Relaxed surfaces of Ta2TcMoNi2B4 (Pmm2)

Miller indices refer to the conventional cell with roughly a = 3.2 Å, b = 4.6 Å, c = 7.2 Å. A slab's termination, or an adsorbate's site, needn't be the most stable one. Unless it was free, the lattice is the bulk crystal's, which may come from another functional.

A (112) slab (20 B, 5 Mo, 10 Ni, 10 Ta and 5 Tc atoms), relaxed in r2SCAN with the first 14 atoms held:
50
Lattice="5.5761 0 0 -1.9493 8.8867 0 0 0 24.203" pbc="T T F"
B -0.081 2.413 10.414
B -1.064 6.858 10.408
B 2.167 1.496 11.676
B 1.2 5.934 11.679
Ta 3.831 3.158 11.92
Ta 2.856 7.597 11.916
Ni 0.136 1.199 12.11
Ni -0.839 5.659 12.123
Mo 1.043 3.709 12.32
Tc 0.068 8.185 12.343
B 3.681 0.878 12.527
B 2.699 5.323 12.521
B -0.614 4.399 13.792
B -1.596 8.847 13.789
B 1.081 0.249 7.535
B 0.127 4.631 7.531
Ta 2.845 1.755 7.819
Ta 1.831 6.222 7.794
Ni 3.744 4.224 7.897
B 0.662 8.348 7.872
Ni 2.747 8.699 7.916
B 1.653 3.913 7.977
Mo -0.905 6.725 8.115
Tc 0.095 2.288 8.209
B 3.987 3.036 9.569
B 3.007 7.48 9.562
Ta 1.058 0.242 9.833
Ta 0.076 4.7 9.842
Ni 1.97 2.765 9.989
Ni 0.981 7.219 9.988
Tc 3.781 0.849 10.238
Mo 2.836 5.242 10.191
Ta 2.031 1.617 14.071
Ta 1.068 6.057 14.061
Ni 2.931 4.075 14.222
Ni 1.944 8.513 14.244
Mo 4.803 2.156 14.396
Tc 3.845 6.623 14.384
B 0.881 3.774 14.642
B -0.105 8.218 14.635
Ta 0.169 0.089 16.133
Ta -0.772 4.542 16.132
B 3.118 2.884 16.176
Ni 1.074 2.6 16.344
Tc 2.098 5.102 16.32
Ni 0.121 7.044 16.314
B 2.153 7.293 16.264
Mo 3.048 0.625 16.439
B 3.697 6.62 16.636
B 4.645 2.157 16.657

A (010) slab (12 B, 3 Mo, 6 Ni, 6 Ta and 3 Tc atoms), relaxed in r2SCAN with the first 12 atoms held:
30
Lattice="3.1799 0 0 0 7.1889 0 0 0 28.1857" pbc="T T F"
B 1.59 0.027 11.575
B 0 3.624 12.03
Ni 0 0.012 12.943
Ta 1.59 2.14 12.943
Mo 1.59 5.047 12.943
B 0 3.624 13.855
B 1.59 0.027 14.311
Tc 0 1.413 15.233
Ni 1.59 3.585 15.233
Ta 0 5.728 15.233
B 1.59 0.027 16.155
B 0 3.624 16.611
B 0 3.617 7.651
Ta 1.59 2.136 8.37
Mo 1.59 4.967 8.364
Ni 0 7.157 8.407
B 0 3.592 9.389
B 1.59 0.027 9.652
Ta 0 5.723 10.643
Tc 0 1.412 10.677
Ni 1.59 3.582 10.678
Ni 0 0.001 17.503
Ta 1.59 2.142 17.527
Mo 1.59 5.045 17.527
B 0 3.637 18.502
B 1.59 7.172 18.782
Tc 0 1.371 19.753
Ni 1.59 3.549 19.77
Ta 0 5.743 19.828
B 1.59 0.105 20.505

A (001) slab (8 B, 2 Mo, 4 Ni, 4 Ta and 2 Tc atoms), relaxed in r2SCAN with the first 8 atoms held:
20
Lattice="3.1799 0 0 0 4.5805 0 0 0 27.832" pbc="T T F"
Mo 1.59 0 11.732
B 0 0.912 13.155
Ni 1.59 2.29 13.193
B 0 3.668 13.155
Ta 1.59 0 14.639
Tc 0 2.29 15.366
B 1.59 1.368 16.751
B 1.59 3.212 16.751
Ta 1.59 0 7.545
Tc 0 2.29 8.203
Ni 0 0 9.588
B 1.59 1.366 9.557
B 1.59 3.215 9.557
Ta 0 2.29 11.062
Ni 0 0 16.755
Ta 0 2.29 18.24
Mo 1.59 0 18.985
B 0 0.91 20.199
B 0 3.671 20.199
Ni 1.59 2.29 20.308

A (011) slab (12 B, 3 Mo, 6 Ni, 6 Ta and 3 Tc atoms), relaxed in r2SCAN with the first 12 atoms held:
30
Lattice="3.1799 0 0 0 8.5241 0 0 0 26.5003" pbc="T T F"
Ni 0 2.472 11.313
Ni 1.59 6.716 11.324
Mo 1.59 0.655 12.471
B 1.59 3.219 12.459
Tc 0 4.883 12.492
B 0 7.488 12.466
Ta 0 2.46 14.036
B 1.59 4.21 14.014
Ta 1.59 6.727 14.033
B 0 8.469 14.005
Ni 1.59 0.653 15.187
Ni 0 4.933 15.176
Ni 0 0.005 7.572
B 1.59 0.82 8.471
Mo 1.59 6.656 8.644
Tc 0 2.447 8.731
B 0 5.041 8.708
B 1.59 1.745 10.082
Ta 1.59 4.239 10.148
Ta 0 8.485 10.142
B 0 6.012 10.188
B 0 1.425 16.341
Mo 1.59 3.125 16.325
B 1.59 5.639 16.299
Tc 0 7.365 16.384
B 1.59 6.657 17.746
Ta 1.59 0.649 17.829
B 0 2.406 17.884
Ta 0 4.944 17.906
Ni 1.59 3.042 18.983

A (121) slab (24 B, 6 Mo, 12 Ni, 12 Ta and 6 Tc atoms), relaxed in r2SCAN with the first 20 atoms held:
60
Lattice="7.8608 0 0 -2.5727 7.4033 0 0 0 24.6254" pbc="T T F"
Mo -1.257 6.392 11.049
Tc 3.996 2.703 11.058
B 5.907 1.431 11.23
B 0.688 5.138 11.222
Ni 1.366 3.155 11.414
Ni 3.991 6.85 11.409
B 1.974 1.148 11.588
B 4.62 4.856 11.581
Ta -1.237 3.616 11.778
Ta 1.402 7.316 11.776
Mo 0.03 1.274 12.848
Tc 2.71 4.988 12.858
B 1.974 0.019 13.021
B 4.62 3.716 13.029
Ni 5.277 1.731 13.208
Ni 0.08 5.44 13.214
B 0.688 3.433 13.387
B 3.334 7.141 13.38
Ta 2.688 2.198 13.575
Ta 5.338 5.901 13.577
Mo 1.4 1.817 7.567
B 3.278 0.529 7.745
B 5.865 4.255 7.704
Tc 4.027 5.513 7.674
Ni 6.572 2.295 7.875
Ni 1.395 6.004 7.883
B 7.224 0.263 7.958
B 2.047 3.96 7.962
Ta 4.011 2.758 8.226
Ta -1.201 6.466 8.208
Tc 5.257 0.452 9.216
Mo 0.032 4.115 9.151
B 2.003 2.863 9.437
B 4.635 6.575 9.436
Ni 2.659 0.862 9.688
Ni 5.296 4.562 9.682
B 5.912 2.57 9.79
B 0.696 6.269 9.784
Ta 0.077 1.337 9.959
Ta 2.712 5.038 9.96
Mo 6.588 3.55 14.664
Tc 1.41 7.259 14.662
B 0.688 2.292 14.817
B 3.327 5.988 14.814
Ni 1.376 0.284 14.945
Ni 4.009 4.007 14.956
B 4.616 1.99 15.152
B -0.632 5.691 15.17
Ta 6.638 0.767 15.474
Ta 1.411 4.468 15.475
Tc 2.71 2.104 16.317
Mo 5.299 5.815 16.427
B 4.554 0.894 16.62
B -0.655 4.619 16.64
Ni 2.706 6.281 16.746
Ni 0.095 2.606 16.767
B 0.844 0.713 16.889
B 3.401 4.322 16.929
Ta 5.337 3.042 17.056
Ta 0.139 6.77 17.05

A (013) slab (20 B, 5 Mo, 10 Ni, 10 Ta and 5 Tc atoms), relaxed in r2SCAN with the first 16 atoms held:
50
Lattice="3.1799 0 0 0 15.5083 0 0 0 24.6705" pbc="T T F"
Ta 0 2.078 10.47
Ta 1.59 9.835 10.465
B 1.59 6.01 10.848
B 0 13.773 10.851
B 1.59 7.644 11.703
B 0 15.39 11.697
Mo 1.59 3.792 12.136
Tc 0 11.528 12.171
Ni 1.59 1.085 12.369
Ni 0 8.849 12.35
Ta 0 6.137 12.594
Ta 1.59 13.894 12.588
B 0 2.324 12.974
B 1.59 10.068 12.971
B 0 3.941 13.82
B 1.59 11.702 13.826
B 1.59 14.954 7.742
B 0 7.25 7.824
Ni 0 0.658 8.038
Mo 1.59 11.167 7.973
Tc 0 3.395 8.08
Ni 1.59 8.437 8.131
Ta 1.59 5.742 8.291
Ta 0 13.461 8.32
B 1.59 1.91 8.671
B 0 9.705 8.694
B 1.59 3.589 9.574
B 0 11.322 9.558
Mo 1.59 15.269 10.023
Tc 0 7.496 10.086
Ni 0 4.814 10.237
Ni 1.59 12.544 10.257
Tc 0 0.088 14.289
Mo 1.59 7.859 14.277
Ni 1.59 5.157 14.478
Ni 0 12.91 14.489
Ta 1.59 2.423 14.696
Ta 0 10.171 14.703
B 0 6.399 15.09
B 1.59 14.161 15.108
B 1.59 0.278 15.986
B 0 7.981 15.999
Tc 0 4.179 16.342
Mo 1.59 11.965 16.409
Ni 0 1.542 16.657
Ni 1.59 9.256 16.671
Ta 1.59 6.424 16.767
Ta 0 14.239 16.774
B 1.59 2.922 17.011
B 0 10.592 17.01
